Relaxed structures: Ni(001) on LaAlO3(10−10) (rhombohedral perovskite structure)

The metal film is strained to fit the substrate, and the learned potential PET-MAD placed it. DFT then relaxed the substrate's upper half and the film's two nearest planes, with the rest of the film rigid.

The substrate's slab alone (12 Al, 12 La and 36 O atoms), relaxed in r2SCAN+rVV10:
60
Lattice="-2.028 4.9542 0 -12.1024 -4.9542 0 0 0 27.1139" pbc="T T F"
O -9.143 -3.412 5.501
O -4.887 3.45 5.5
La -1.154 -0.43 6.414
La -9.204 1.975 6.414
O -8.427 -0.256 6.62
O -2.165 1.704 6.619
Al -4.099 -1.662 6.667
Al -12.167 0.79 6.667
O -12.676 -0.862 6.94
O -5.618 -0.837 6.939
O -11.534 -3.302 7.311
O -6.52 1.701 7.312
Al -7.066 -0.016 7.87
Al -1.026 2.49 7.869
La -10.05 -1.262 8.011
La -4.028 1.285 8.011
O -3.108 -1.03 8.05
O -11.018 1.033 8.05
O -7.554 -1.738 8.636
O -2.582 3.373 8.636
O -8.498 0.82 8.993
O -1.46 0.888 8.992
O -12.173 -1.861 9.473
O -5.961 0.223 9.473
La -11.146 -4.558 9.594
Al -2.006 -0.817 9.596
Al -10.082 1.654 9.596
La -7.12 2.866 9.595
O -9.612 -2.408 10.194
O -4.518 2.408 10.194
O -3.478 -0.042 10.493
O -10.588 0.069 10.494
Al -11.103 -1.662 11.062
La -8.02 -0.386 11.054
Al -5.059 0.831 11.062
La -1.965 2.083 11.053
O -7.15 -2.687 11.174
O -2.959 4.333 11.174
O -11.653 -3.367 11.652
O -6.646 1.661 11.652
O -12.552 -0.893 12.02
O -5.552 -0.734 12.02
O -9.999 -1.465 12.611
O -4.133 1.465 12.611
La -3.062 -1.208 12.652
La -11.11 1.191 12.652
Al -6.045 -2.458 12.781
Al -14.113 -0.01 12.78
O -8.625 0.779 13.333
O -1.579 0.828 13.333
O -7.489 -1.632 13.719
O -2.461 3.343 13.719
O -10.955 -4.175 14.036
Al -9.012 -0.812 13.984
Al -2.971 1.691 13.984
O -6.715 2.725 14.036
La -11.957 -2.044 14.245
La -5.935 0.505 14.245
O -10.257 -0.946 15.145
O -3.952 0.912 15.144

The strained film alone (48 Ni atoms), relaxed in r2SCAN+rVV10:
48
Lattice="-2.028 4.9542 0 -12.1024 -4.9542 0 0 0 27.1139" pbc="T T F"
Ni -10.218 -3.778 17.345
Ni -12.071 -2.126 17.345
Ni -8.539 -2.126 17.345
Ni -13.925 -0.475 17.345
Ni -10.392 -0.475 17.345
Ni -6.86 -0.475 17.345
Ni -3.327 -0.475 17.345
Ni -8.713 1.176 17.345
Ni -5.181 1.176 17.345
Ni -1.648 1.176 17.345
Ni -7.034 2.828 17.345
Ni -3.502 2.828 17.345
Ni -11.984 -3.778 19.054
Ni -10.305 -2.126 19.054
Ni -6.773 -2.126 19.054
Ni -12.159 -0.475 19.054
Ni -8.626 -0.475 19.054
Ni -5.093 -0.475 19.054
Ni -1.561 -0.475 19.054
Ni -10.48 1.177 19.054
Ni -6.947 1.177 19.054
Ni -3.414 1.177 19.054
Ni -5.268 2.828 19.054
Ni -1.735 2.828 19.054
Ni -10.219 -3.778 20.85
Ni -12.072 -2.127 20.85
Ni -8.54 -2.127 20.85
Ni -13.926 -0.475 20.85
Ni -10.393 -0.475 20.85
Ni -6.861 -0.475 20.85
Ni -3.328 -0.475 20.85
Ni -8.714 1.176 20.85
Ni -5.181 1.176 20.85
Ni -1.649 1.176 20.85
Ni -7.035 2.827 20.85
Ni -3.502 2.827 20.85
Ni -11.985 -3.778 22.584
Ni -10.306 -2.127 22.584
Ni -6.773 -2.127 22.584
Ni -12.159 -0.475 22.584
Ni -8.627 -0.475 22.584
Ni -5.094 -0.475 22.584
Ni -1.562 -0.475 22.584
Ni -10.48 1.176 22.584
Ni -6.948 1.176 22.584
Ni -3.415 1.176 22.584
Ni -5.269 2.827 22.584
Ni -1.736 2.827 22.584
